Relaxed structures: R-3c Ni3C(01-12) on Fm-3m Au(111)

4 cells of Ni3C(01-12) on 13 of Au(111), with [4-1-3-1] along [3-41]; the film is strained by +4.7% and −0.2% in the plane and −1.4% along its normal. The learned potential PET-MAD placed the film on the substrate, for up to three pairs of terminations. DFT then relaxed up to 6 Å on each side of the interface, with the rest of the substrate held and the rest of the film rigid, and the same atoms of each slab alone.

The interface (65 Au, 32 C and 96 Ni atoms), relaxed in r2SCAN+rVV10:
193
Lattice="-2.9074 10.0714 0 -7.2684 -7.5535 0 0 0 38.4" pbc="T T F"
Au -7.267 -5.878 7.606
Au -5.813 -3.36 7.606
Au -7.267 -0.842 7.606
Au -4.359 -0.842 7.606
Au -1.452 -0.842 7.606
Au -8.721 1.676 7.606
Au -5.813 1.676 7.606
Au -2.906 1.676 7.606
Au -7.267 4.194 7.606
Au -4.359 4.194 7.606
Au -1.452 4.194 7.606
Au -5.813 6.711 7.606
Au -2.906 6.711 7.606
Au -5.814 -5.04 10.034
Au -7.268 -2.522 10.034
Au -4.361 -2.522 10.034
Au -8.722 -0.004 10.034
Au -5.814 -0.004 10.034
Au -2.907 -0.004 10.034
Au -7.268 2.514 10.034
Au -4.361 2.514 10.034
Au -1.454 2.514 10.034
Au -5.814 5.032 10.034
Au -2.907 5.032 10.034
Au -4.361 7.549 10.034
Au -2.907 10.067 10.034
Au -7.268 -4.196 12.405
Au -4.361 -4.196 12.405
Au -8.722 -1.679 12.405
Au -5.815 -1.679 12.405
Au -2.907 -1.679 12.405
Au -7.268 0.839 12.405
Au -4.361 0.839 12.405
Au -1.454 0.839 12.405
Au -8.722 3.357 12.405
Au -5.815 3.357 12.405
Au -2.907 3.357 12.405
Au -4.361 5.875 12.405
Au -2.907 8.393 12.405
Au -5.757 -3.368 14.734
Au -8.817 1.671 14.749
Au -5.907 1.675 14.714
Au -1.444 4.216 14.748
Au -5.739 6.702 14.719
Au -7.229 -5.853 14.829
Au -7.236 -0.822 14.804
Au -4.374 -0.757 14.794
Au -1.507 -0.791 14.779
Au -2.906 1.694 14.799
Au -7.239 4.24 14.839
Au -4.35 4.232 14.775
Au -2.839 6.683 14.78
Au -7.102 -2.576 17.044
Au -4.131 -2.497 16.972
Au -7.488 2.48 17.047
Au -4.59 2.515 16.96
Au -4.224 7.547 17.04
Au -1.461 2.663 17.091
Au -8.666 -0.052 17.218
Au -0.144 0.01 17.197
Au -5.726 -4.929 17.342
Au -2.965 4.912 17.349
Au -5.842 -0.026 17.417
Au -2.98 0.099 17.386
Au -5.815 4.99 17.476
Ni -5.272 -2.129 19.143
Ni -2.963 6.695 19.148
Ni -5.583 7.155 19.136
Ni -7.735 -1.527 19.194
Ni -1.288 1.346 19.167
Ni -3.699 2.008 19.185
Ni -6.203 2.801 19.151
Ni -8.88 3.345 19.166
Ni -1.92 3.849 19.733
Ni -6.647 -4.117 19.787
Ni -8.097 0.832 19.792
Ni -4.392 4.722 19.825
Ni -3.301 9.137 19.834
Ni -3.009 -0.592 19.93
Ni -5.439 0.372 19.939
Ni -7.028 5.109 19.852
C -7.742 -2.747 20.53
C -3.491 3.188 20.538
C -5.732 -5.602 20.567
C -4.666 -1.229 20.588
C -1.515 0.35 20.631
C -6.59 1.71 20.556
C -5.534 6.061 20.569
C -2.417 7.639 20.569
Ni -7.376 -6.097 21.316
Ni -3.944 -2.823 21.282
Ni -6.371 -1.655 21.306
Ni -2.752 1.585 21.347
Ni -5.148 2.725 21.316
Ni -7.83 2.89 21.308
Ni -1.771 5.994 21.284
Ni -4.162 7.165 21.274
Ni -5.251 -4.84 22.205
Ni -7.641 -3.643 22.177
Ni -1.447 -0.533 22.241
Ni -4.167 -0.45 22.217
Ni -9.209 0.825 22.199
Ni -6.554 0.789 22.205
Ni -3.042 3.956 22.185
Ni -5.448 5.164 22.194
Ni -5.382 -2.586 23.38
Ni -2.652 -2.441 23.366
Ni -7.733 -1.172 23.369
Ni -4.272 1.806 23.398
Ni -1.522 1.988 23.398
Ni -9.359 3.067 23.39
Ni -6.616 3.246 23.39
Ni -3.202 6.23 23.367
C -7.188 -2.909 23.844
C -2.992 3.104 23.849
C -4.088 -1.306 23.863
C -9.177 -0.045 23.853
C -0.997 0.246 23.866
C -6.089 1.502 23.858
C -8.081 4.362 23.854
C -5.003 5.903 23.854
Ni -6.601 -4.6 24.429
Ni -5.511 -0.193 24.429
Ni -2.783 -0.076 24.427
Ni -7.871 1.183 24.427
Ni -4.421 4.213 24.429
Ni -1.693 4.331 24.427
Ni -6.781 5.589 24.427
Ni -3.33 8.619 24.429
Ni -6.764 -2.163 25.517
Ni -4.048 -2.155 25.517
Ni -9.136 -0.896 25.517
Ni -0.586 0.984 25.517
Ni -5.674 2.243 25.517
Ni -2.957 2.251 25.517
Ni -8.045 3.51 25.517
Ni -4.584 6.649 25.517
Ni -7.999 -4.248 26.597
Ni -5.271 -4.134 26.593
Ni -1.821 -1.101 26.597
Ni -6.909 0.158 26.597
Ni -4.181 0.273 26.593
Ni -9.269 1.531 26.593
Ni -5.819 4.564 26.597
Ni -3.091 4.679 26.593
C -6.689 -3 27.155
C -3.604 -1.443 27.154
C -8.692 -0.184 27.154
C -0.511 0.147 27.155
C -5.599 1.406 27.155
C -2.514 2.964 27.154
C -7.602 4.223 27.154
C -4.508 5.812 27.155
Ni -6.475 -6.166 27.727
Ni -3.028 -3.148 27.732
Ni -8.116 -1.889 27.732
Ni -5.384 -1.76 27.727
Ni -1.938 1.258 27.732
Ni -7.026 2.517 27.732
Ni -4.294 2.647 27.727
Ni -3.204 7.053 27.727
Ni -6.628 -3.816 28.79
Ni -3.173 -0.749 28.792
Ni -8.261 0.509 28.792
Ni -5.537 0.591 28.79
Ni -2.083 3.657 28.792
Ni -7.17 4.916 28.792
Ni -4.447 4.997 28.79
Ni -3.357 9.403 28.79
Ni -4.42 -2.807 29.979
Ni -6.776 -1.416 29.978
Ni -3.329 1.599 29.979
Ni -0.598 1.731 29.978
Ni -8.417 2.858 29.979
Ni -5.686 2.99 29.978
Ni -2.239 6.005 29.979
Ni -4.596 7.396 29.978
C -6.197 -3.093 30.504
C -3.127 -1.593 30.503
C -8.214 -0.334 30.503
C -0.019 0.055 30.504
C -5.107 1.314 30.504
C -2.036 2.814 30.503
C -7.124 4.073 30.503
C -4.016 5.72 30.504
Ni -5.669 -4.853 30.776
Ni -8.015 -3.432 30.775
Ni -4.579 -0.447 30.776
Ni -1.837 -0.284 30.775
Ni -9.667 0.812 30.776
Ni -6.925 0.974 30.775
Ni -3.489 3.959 30.776
Ni -5.834 5.381 30.775

The strained slab of R-3c Ni3C(01-12) alone (32 C and 96 Ni atoms), relaxed in r2SCAN+rVV10:
128
Lattice="-2.9074 10.0714 0 -7.2684 -7.5535 0 0 0 25.6" pbc="T T F"
Ni -4.978 -2.309 6.997
Ni -7.501 -1.596 6.997
Ni -1.324 1.551 6.997
Ni -3.888 2.097 6.997
Ni -6.411 2.81 6.997
Ni -8.976 3.356 6.997
Ni -2.797 6.503 6.997
Ni -5.321 7.216 6.998
Ni -6.598 -4.102 7.676
Ni -3.01 -0.513 7.676
Ni -5.508 0.304 7.676
Ni -8.098 0.745 7.676
Ni -1.92 3.893 7.676
Ni -4.418 4.71 7.675
Ni -7.008 5.151 7.676
Ni -3.327 9.116 7.676
C -5.707 -5.617 8.348
C -7.694 -2.736 8.348
C -4.617 -1.211 8.348
C -1.516 0.411 8.349
C -6.604 1.67 8.348
C -3.526 3.196 8.348
C -5.513 6.076 8.348
C -2.436 7.602 8.348
Ni -7.377 -6.097 9.124
Ni -3.86 -2.792 9.124
Ni -6.286 -1.691 9.124
Ni -8.948 -1.533 9.124
Ni -2.77 1.614 9.124
Ni -5.196 2.715 9.124
Ni -7.858 2.873 9.124
Ni -4.106 7.121 9.124
Ni -5.243 -4.841 10.013
Ni -7.644 -3.638 10.014
Ni -1.467 -0.49 10.014
Ni -4.153 -0.435 10.013
Ni -9.241 0.824 10.013
Ni -6.554 0.769 10.014
Ni -3.063 3.971 10.013
Ni -5.464 5.175 10.014
Ni -5.356 -2.598 11.194
Ni -2.613 -2.421 11.191
Ni -7.701 -1.162 11.191
Ni -4.266 1.808 11.194
Ni -1.523 1.985 11.191
Ni -9.354 3.067 11.194
Ni -6.611 3.244 11.19
Ni -3.176 6.214 11.194
C -7.17 -2.906 11.656
C -4.073 -1.302 11.656
C -9.161 -0.043 11.656
C -0.991 0.241 11.656
C -6.079 1.5 11.656
C -2.983 3.104 11.656
C -8.071 4.363 11.656
C -4.989 5.907 11.656
Ni -6.586 -4.6 12.235
Ni -5.496 -0.193 12.235
Ni -2.768 -0.076 12.233
Ni -7.856 1.183 12.233
Ni -4.405 4.213 12.235
Ni -1.678 4.331 12.233
Ni -6.765 5.589 12.233
Ni -3.315 8.619 12.235
Ni -6.749 -2.163 13.323
Ni -4.032 -2.155 13.323
Ni -9.12 -0.896 13.323
Ni -0.571 0.984 13.323
Ni -5.658 2.243 13.323
Ni -2.942 2.251 13.323
Ni -8.03 3.51 13.323
Ni -4.568 6.649 13.323
Ni -7.984 -4.248 14.403
Ni -5.256 -4.134 14.399
Ni -1.805 -1.101 14.403
Ni -6.893 0.158 14.403
Ni -4.166 0.273 14.399
Ni -9.254 1.531 14.399
Ni -5.803 4.564 14.403
Ni -3.075 4.679 14.399
C -6.673 -3 14.961
C -3.589 -1.443 14.96
C -8.676 -0.184 14.96
C -0.495 0.147 14.961
C -5.583 1.406 14.961
C -2.498 2.964 14.96
C -7.586 4.223 14.96
C -4.493 5.812 14.961
Ni -6.459 -6.166 15.533
Ni -8.1 -1.889 15.538
Ni -5.369 -1.76 15.533
Ni -1.922 1.258 15.538
Ni -7.01 2.517 15.538
Ni -4.279 2.647 15.533
Ni -5.92 6.923 15.538
Ni -3.188 7.053 15.533
Ni -6.612 -3.816 16.596
Ni -3.157 -0.749 16.598
Ni -8.245 0.509 16.598
Ni -5.522 0.591 16.596
Ni -2.067 3.657 16.598
Ni -7.155 4.916 16.598
Ni -4.432 4.997 16.596
Ni -3.341 9.403 16.596
Ni -4.404 -2.807 17.785
Ni -6.761 -1.416 17.784
Ni -3.314 1.599 17.785
Ni -0.583 1.731 17.784
Ni -8.402 2.858 17.785
Ni -5.671 2.99 17.784
Ni -2.224 6.005 17.785
Ni -4.58 7.396 17.784
C -7.272 -7.499 18.31
C -6.182 -3.093 18.31
C -3.111 -1.593 18.309
C -8.199 -0.334 18.309
C -5.091 1.314 18.31
C -2.021 2.814 18.309
C -7.109 4.073 18.309
C -4.001 5.72 18.31
Ni -5.654 -4.853 18.582
Ni -8 -3.432 18.581
Ni -4.564 -0.447 18.582
Ni -1.821 -0.284 18.581
Ni -9.652 0.812 18.582
Ni -6.909 0.974 18.581
Ni -3.474 3.959 18.582
Ni -5.819 5.381 18.581

The interface (65 Au, 32 C and 96 Ni atoms), relaxed in r2SCAN+rVV10:
193
Lattice="-2.9074 10.0714 0 -7.2684 -7.5535 0 0 0 38.4" pbc="T T F"
Au -7.267 -5.878 7.436
Au -5.813 -3.36 7.436
Au -7.267 -0.842 7.436
Au -4.359 -0.842 7.436
Au -1.452 -0.842 7.436
Au -8.721 1.676 7.436
Au -5.813 1.676 7.436
Au -2.906 1.676 7.436
Au -7.267 4.194 7.436
Au -4.359 4.194 7.436
Au -1.452 4.194 7.436
Au -5.813 6.711 7.436
Au -2.906 6.711 7.436
Au -5.814 -5.04 9.864
Au -7.268 -2.522 9.864
Au -4.361 -2.522 9.864
Au -8.722 -0.004 9.864
Au -5.814 -0.004 9.864
Au -2.907 -0.004 9.864
Au -7.268 2.514 9.864
Au -4.361 2.514 9.864
Au -1.454 2.514 9.864
Au -5.814 5.032 9.864
Au -2.907 5.032 9.864
Au -4.361 7.549 9.864
Au -2.907 10.067 9.864
Au -7.268 -4.196 12.235
Au -4.361 -4.196 12.235
Au -8.722 -1.679 12.235
Au -5.815 -1.679 12.235
Au -2.907 -1.679 12.235
Au -7.268 0.839 12.235
Au -4.361 0.839 12.235
Au -1.454 0.839 12.235
Au -8.722 3.357 12.235
Au -5.815 3.357 12.235
Au -2.907 3.357 12.235
Au -4.361 5.875 12.235
Au -2.907 8.393 12.235
Au -2.89 1.681 14.543
Au -2.918 6.685 14.544
Au -7.232 -5.889 14.565
Au -7.231 -0.858 14.552
Au -4.319 -0.869 14.591
Au -1.366 -0.811 14.559
Au -5.805 1.71 14.622
Au -7.213 4.188 14.618
Au -4.342 4.222 14.644
Au -1.449 4.229 14.646
Au -5.878 6.689 14.591
Au -5.828 -3.341 14.666
Au -8.672 1.761 14.651
Au -8.712 -0.021 16.762
Au -4.446 7.546 16.781
Au -5.796 -5.162 16.883
Au -5.772 0.024 16.875
Au -2.812 -0.02 16.878
Au -4.201 2.457 16.924
Au -1.347 2.455 16.852
Au -7.38 -2.561 17.14
Au -5.831 5.035 17.067
Au -2.97 5.137 17.134
Au -4.509 -2.539 17.159
Au -7.197 2.409 17.3
Au -10.131 2.376 17.422
Ni -2.406 3.362 19.046
Ni -7.282 -5.571 19.097
Ni -6.149 -1.2 19.102
Ni -3.435 -1.045 19.121
Ni -5.112 3.293 19.112
Ni -7.444 4.641 19.137
Ni -8.483 0.271 19.227
Ni -3.971 7.615 19.225
C -6.905 2.884 19.527
C -5.979 -4.326 19.58
C -2.871 -2.747 19.61
C -7.946 -1.477 19.563
C -4.874 0.07 19.568
C -1.807 1.687 19.586
C -3.79 4.532 19.551
C -2.705 8.935 19.568
Ni -7.427 -3.196 19.972
Ni -4.687 -3.076 19.992
Ni -1.267 -0.024 20.002
Ni -6.283 1.212 20.041
Ni -3.61 1.341 19.973
Ni -5.247 5.621 20.026
Ni -2.478 5.745 19.997
Ni -8.688 2.612 20.069
Ni -5.92 -5.163 21.224
Ni -2.443 -1.997 21.246
Ni -7.479 -0.778 21.222
Ni -4.812 -0.765 21.223
Ni -1.349 2.414 21.213
Ni -6.448 3.62 21.202
Ni -3.718 3.662 21.198
Ni -2.632 8.071 21.24
Ni -2.612 0.338 22.248
Ni -3.889 6.076 22.247
Ni -7.171 -7.144 22.263
Ni -6.07 -2.748 22.253
Ni -7.699 1.574 22.264
Ni -4.971 1.671 22.255
Ni -1.522 4.739 22.253
Ni -6.609 5.982 22.259
C -5.471 -4.433 22.848
C -4.378 -0.021 22.845
C -1.298 1.552 22.844
C -6.381 2.797 22.842
C -3.292 4.386 22.838
C -7.467 -1.608 22.851
C -9.472 1.234 22.859
C -5.295 7.204 22.853
Ni -7.258 -4.772 23.424
Ni -3.804 -1.727 23.427
Ni -8.885 -0.472 23.427
Ni -6.159 -0.368 23.426
Ni -2.717 2.684 23.419
Ni -7.8 3.933 23.419
Ni -5.078 4.043 23.406
Ni -3.988 8.444 23.431
Ni -5.045 -3.708 24.484
Ni -7.416 -2.441 24.483
Ni -3.955 0.698 24.484
Ni -1.238 0.706 24.483
Ni -9.043 1.957 24.484
Ni -6.326 1.965 24.483
Ni -2.864 5.104 24.484
Ni -5.236 6.372 24.483
Ni -6.311 -5.788 25.577
Ni -5.22 -1.382 25.577
Ni -2.497 -1.264 25.574
Ni -7.585 -0.005 25.574
Ni -4.13 3.024 25.577
Ni -1.407 3.142 25.574
Ni -6.495 4.401 25.574
Ni -3.04 7.43 25.577
C -5.012 -4.544 26.137
C -7.012 -1.713 26.136
C -3.922 -0.138 26.137
C -9.01 1.121 26.137
C -0.834 1.434 26.136
C -5.921 2.693 26.136
C -2.832 4.269 26.137
C -4.831 7.1 26.136
Ni -6.442 -3.429 26.675
Ni -3.708 -3.291 26.671
Ni -8.796 -2.032 26.671
Ni -5.352 0.977 26.675
Ni -2.618 1.115 26.671
Ni -7.706 2.374 26.671
Ni -4.262 5.384 26.675
Ni -3.172 9.79 26.675
Ni -7.653 -5.414 27.776
Ni -6.563 -1.008 27.776
Ni -3.853 -0.97 27.776
Ni -8.941 0.288 27.776
Ni -5.473 3.399 27.776
Ni -2.763 3.436 27.776
Ni -7.851 4.695 27.776
Ni -4.383 7.805 27.776
Ni -7.846 -3.074 28.802
Ni -5.114 -2.95 28.802
Ni -1.667 0.073 28.802
Ni -6.755 1.332 28.802
Ni -4.024 1.456 28.802
Ni -9.112 2.715 28.802
Ni -5.665 5.738 28.802
Ni -2.933 5.862 28.802
C -7.612 -6.26 29.464
C -4.515 -4.647 29.464
C -6.522 -1.853 29.464
C -3.425 -0.241 29.464
C -8.512 1.018 29.464
C -5.432 2.553 29.464
C -2.334 4.165 29.464
C -4.342 6.959 29.464
Ni -6.297 -5.015 29.945
Ni -2.841 -1.957 29.947
Ni -7.929 -0.698 29.947
Ni -5.207 -0.609 29.945
Ni -1.751 2.449 29.947
Ni -6.839 3.708 29.947
Ni -4.117 3.797 29.945
Ni -3.026 8.203 29.945
Ni -4.135 -3.752 30.939
Ni -6.606 -2.825 30.938
Ni -0.428 0.322 30.938
Ni -3.045 0.654 30.939
Ni -5.516 1.581 30.938
Ni -8.133 1.913 30.939
Ni -1.954 5.06 30.939
Ni -4.426 5.987 30.938

The strained slab of R-3c Ni3C(01-12) alone (32 C and 96 Ni atoms), relaxed in r2SCAN+rVV10:
128
Lattice="-2.9074 10.0714 0 -7.2684 -7.5535 0 0 0 25.6" pbc="T T F"
Ni -7.22 -5.596 6.96
Ni -6.129 -1.19 6.959
Ni -3.388 -1.018 6.958
Ni -8.476 0.241 6.959
Ni -5.039 3.217 6.96
Ni -2.298 3.388 6.958
Ni -7.386 4.647 6.958
Ni -3.949 7.623 6.96
C -5.949 -4.283 7.215
C -2.874 -2.771 7.216
C -7.962 -1.512 7.216
C -4.859 0.123 7.215
C -1.784 1.635 7.215
C -6.872 2.894 7.216
C -3.768 4.529 7.216
C -2.678 8.935 7.216
Ni -7.394 -3.196 7.724
Ni -4.66 -3.06 7.724
Ni -1.216 -0.049 7.724
Ni -6.303 1.21 7.724
Ni -3.569 1.346 7.723
Ni -8.658 2.605 7.724
Ni -5.214 5.616 7.724
Ni -2.479 5.752 7.724
Ni -5.888 -5.114 8.937
Ni -2.436 -2.062 8.937
Ni -7.521 -0.804 8.937
Ni -4.797 -0.708 8.937
Ni -1.345 2.344 8.937
Ni -6.433 3.602 8.937
Ni -3.706 3.698 8.937
Ni -2.617 8.105 8.937
Ni -7.117 -7.133 9.977
Ni -6.027 -2.726 9.977
Ni -2.578 0.296 9.98
Ni -7.666 1.555 9.981
Ni -4.937 1.68 9.976
Ni -1.488 4.703 9.98
Ni -6.576 5.961 9.98
Ni -3.846 6.086 9.976
C -5.447 -4.428 10.566
C -7.451 -1.615 10.566
C -4.357 -0.021 10.566
C -9.445 1.237 10.566
C -1.273 1.533 10.566
C -6.361 2.791 10.566
C -3.267 4.385 10.566
C -5.271 7.198 10.566
Ni -7.233 -4.774 11.138
Ni -3.782 -1.735 11.139
Ni -8.87 -0.476 11.139
Ni -6.143 -0.368 11.138
Ni -2.692 2.671 11.139
Ni -7.78 3.93 11.139
Ni -5.053 4.039 11.138
Ni -3.963 8.445 11.138
Ni -5.017 -3.714 12.203
Ni -7.389 -2.447 12.202
Ni -3.927 0.692 12.203
Ni -1.211 0.701 12.202
Ni -9.015 1.951 12.203
Ni -6.298 1.96 12.202
Ni -2.837 5.099 12.203
Ni -5.208 6.366 12.202
Ni -6.283 -5.794 13.296
Ni -5.193 -1.388 13.296
Ni -2.47 -1.27 13.293
Ni -7.557 -0.011 13.293
Ni -4.103 3.018 13.296
Ni -1.379 3.136 13.293
Ni -6.467 4.395 13.293
Ni -3.012 7.424 13.296
C -4.985 -4.55 13.856
C -6.984 -1.719 13.855
C -3.894 -0.143 13.856
C -8.982 1.116 13.856
C -0.806 1.429 13.855
C -5.894 2.688 13.855
C -2.804 4.263 13.856
C -4.803 7.094 13.855
Ni -6.415 -3.435 14.394
Ni -3.68 -3.297 14.39
Ni -8.768 -2.038 14.39
Ni -5.324 0.972 14.394
Ni -2.59 1.11 14.39
Ni -7.678 2.368 14.39
Ni -4.234 5.378 14.394
Ni -3.144 9.784 14.394
Ni -7.626 -5.42 15.495
Ni -6.536 -1.013 15.495
Ni -3.826 -0.976 15.495
Ni -8.914 0.283 15.495
Ni -5.445 3.393 15.495
Ni -2.736 3.43 15.495
Ni -7.823 4.689 15.495
Ni -4.355 7.799 15.495
Ni -7.818 -3.08 16.521
Ni -5.086 -2.956 16.521
Ni -1.64 0.067 16.521
Ni -6.728 1.326 16.521
Ni -3.996 1.45 16.521
Ni -9.084 2.709 16.521
Ni -5.638 5.732 16.521
Ni -2.906 5.857 16.521
C -7.585 -6.265 17.183
C -4.487 -4.653 17.183
C -6.495 -1.859 17.183
C -3.397 -0.247 17.183
C -8.485 1.012 17.183
C -5.404 2.547 17.183
C -2.307 4.159 17.183
C -4.314 6.953 17.183
Ni -6.269 -5.021 17.664
Ni -2.813 -1.963 17.666
Ni -7.901 -0.704 17.666
Ni -5.179 -0.615 17.664
Ni -1.723 2.444 17.666
Ni -6.811 3.703 17.666
Ni -4.089 3.791 17.664
Ni -2.999 8.198 17.664
Ni -4.107 -3.758 18.658
Ni -6.578 -2.831 18.657
Ni -0.4 0.316 18.657
Ni -3.017 0.648 18.658
Ni -5.488 1.575 18.657
Ni -8.105 1.907 18.658
Ni -1.927 5.054 18.658
Ni -4.398 5.981 18.657
